Relaxed structures: Ccce AuSn4(010) on Pnnm Pd2B(010)

2 cells of AuSn4(010) on 6 of Pd2B(010), with [101] along [100]; the film is strained by +2.1% and +1.8% in the plane and −2.2% along its normal. The learned potential PET-MAD placed the film on the substrate, for up to three pairs of terminations. DFT then relaxed up to 6 Å on each side of the interface, with the rest of the substrate held and the rest of the film rigid, and the same atoms of each slab alone.

The interface (8 Au, 30 B, 60 Pd and 32 Sn atoms), relaxed in r2SCAN+rVV10:
130
Lattice="0 9.4032 0 -9.4103 0 0 0 0 35.84" pbc="T T F"
Pd -7.844 3.557 6.544
Pd -4.707 3.557 6.544
Pd -1.571 3.557 6.544
Pd -7.844 8.259 6.544
Pd -4.707 8.259 6.544
Pd -1.571 8.259 6.544
B -6.275 0.017 7.165
B -3.138 0.017 7.165
B -0.002 0.017 7.165
B -6.275 4.719 7.165
B -3.138 4.719 7.165
B -0.002 4.719 7.165
Pd -7.843 1.192 7.925
Pd -4.707 1.192 7.925
Pd -1.57 1.192 7.925
Pd -7.843 5.894 7.925
Pd -4.707 5.894 7.925
Pd -1.57 5.894 7.925
Pd -6.274 3.529 8.985
Pd -3.138 3.529 8.985
Pd -0.001 3.529 8.985
Pd -6.274 8.231 8.985
Pd -3.138 8.231 8.985
Pd -0.001 8.231 8.985
B -7.845 2.343 9.727
B -4.708 2.343 9.727
B -1.571 2.343 9.727
B -7.845 7.045 9.727
B -4.708 7.045 9.727
B -1.571 7.045 9.727
Pd -6.276 1.194 10.534
Pd -3.139 1.194 10.534
Pd -0.002 1.194 10.534
Pd -6.276 5.896 10.534
Pd -3.139 5.896 10.534
Pd -0.002 5.896 10.534
Pd -7.842 3.541 11.498
Pd -4.705 3.541 11.498
Pd -1.568 3.541 11.498
Pd -7.842 8.242 11.498
Pd -4.705 8.242 11.498
Pd -1.568 8.242 11.498
B -6.274 0 12.297
B -3.137 0 12.297
B 0 0 12.297
B -6.274 4.702 12.297
B -3.137 4.702 12.297
B 0 4.702 12.297
Pd -7.845 1.159 13.086
Pd -4.704 1.163 13.069
Pd -1.573 1.153 13.087
Pd -7.841 5.856 13.088
Pd -4.704 5.854 13.106
Pd -1.57 5.859 13.083
Pd -6.278 3.503 14.046
Pd -3.127 3.498 14.048
Pd -0.008 8.195 14.037
Pd 0.001 3.508 14.052
Pd -6.267 8.212 14.059
Pd -3.155 8.219 14.067
B -4.705 2.334 14.817
B -1.558 2.337 14.834
B -7.851 2.355 14.85
B -1.582 7.047 14.832
B -7.835 7.06 14.835
B -4.708 7.055 14.868
Pd -6.287 1.19 15.63
Pd -3.134 1.211 15.677
Pd 0 1.181 15.651
Pd -9.4 5.924 15.67
Pd -6.277 5.902 15.663
Pd -3.134 5.9 15.663
Pd -4.704 3.538 16.567
Pd -1.483 3.503 16.62
Pd -1.614 8.223 16.604
Pd -7.844 8.273 16.601
Pd -7.82 3.497 16.659
Pd -4.761 8.188 16.704
B -3.086 4.647 17.34
B -6.338 0.052 17.388
B -9.36 4.716 17.381
B -6.251 4.689 17.369
B -3.187 9.368 17.384
B -0.029 9.39 17.373
Pd -4.759 1.136 18.153
Pd -7.81 5.812 18.227
Pd -1.529 5.776 18.233
Pd -1.607 0.963 18.322
Pd -7.904 1.141 18.322
Pd -4.666 5.671 18.3
Au -2.986 3.239 19.058
Au -9.338 8.026 19.126
Sn -5.027 8.007 19.547
Sn -6.778 3.544 19.573
Sn -0.352 2.654 20.108
Sn -2.279 8.671 20.469
Sn -3.15 5.534 20.636
Sn -9.342 5.681 20.61
Sn -7.389 9.244 20.652
Sn -4.538 1.811 20.791
Sn -7.49 5.055 23.047
Sn -9.216 2.025 23.058
Sn -4.508 6.696 23.111
Sn -2.766 0.53 23.167
Sn -2.77 3.636 23.201
Sn -1.343 6.727 23.197
Sn -6.144 2.047 23.315
Sn -7.458 8.115 23.363
Au -5.081 4.383 24.717
Au -0.376 4.383 24.711
Au -5.081 9.085 24.711
Au -0.376 9.085 24.717
Sn -7.436 0.487 26.221
Sn -4.256 2.027 26.186
Sn -1.205 2.032 26.188
Sn -7.436 3.563 26.212
Sn -2.731 5.189 26.221
Sn -8.961 6.728 26.186
Sn -5.911 6.734 26.188
Sn -2.731 8.265 26.212
Sn -2.737 4.086 29.026
Sn -7.416 4.684 29.008
Sn -7.443 8.788 29.026
Sn -2.711 9.386 29.008
Sn -4.77 2.026 29.072
Sn -0.674 2.047 29.072
Sn -5.379 6.749 29.072
Sn -0.065 6.727 29.072
Au -7.427 2.037 29.355
Au -2.722 6.738 29.355

The strained slab of Ccce AuSn4(010) alone (8 Au and 32 Sn atoms), relaxed in r2SCAN+rVV10:
40
Lattice="0 9.4032 0 -9.4103 0 0 0 0 22.4" pbc="T T F"
Au -2.779 2.087 6.496
Au -7.484 6.789 6.496
Sn -5.443 2.086 6.781
Sn -0.115 2.089 6.782
Sn -4.82 6.79 6.781
Sn -0.738 6.787 6.782
Sn -7.486 0.038 6.898
Sn -7.483 4.136 6.893
Sn -2.78 4.739 6.898
Sn -2.777 8.838 6.894
Sn -2.777 0.554 9.729
Sn -8.999 2.094 9.706
Sn -5.969 2.095 9.706
Sn -2.78 3.634 9.732
Sn -7.482 5.255 9.729
Sn -4.294 6.795 9.706
Sn -1.264 6.796 9.706
Sn -7.485 8.335 9.732
Au -5.131 4.446 11.21
Au -0.426 4.446 11.204
Au -5.131 9.147 11.204
Au -0.426 9.147 11.21
Sn -7.486 0.55 12.714
Sn -4.306 2.089 12.679
Sn -1.255 2.095 12.681
Sn -7.486 3.625 12.704
Sn -2.781 5.251 12.714
Sn -9.011 6.791 12.679
Sn -5.961 6.796 12.681
Sn -2.781 8.327 12.704
Sn -2.761 0.045 15.501
Sn -2.788 4.149 15.519
Sn -7.466 4.746 15.501
Sn -7.493 8.85 15.519
Sn -4.82 2.088 15.565
Sn -0.724 2.11 15.565
Sn -5.429 6.811 15.565
Sn -0.115 6.789 15.565
Au -7.477 2.099 15.848
Au -2.772 6.801 15.848
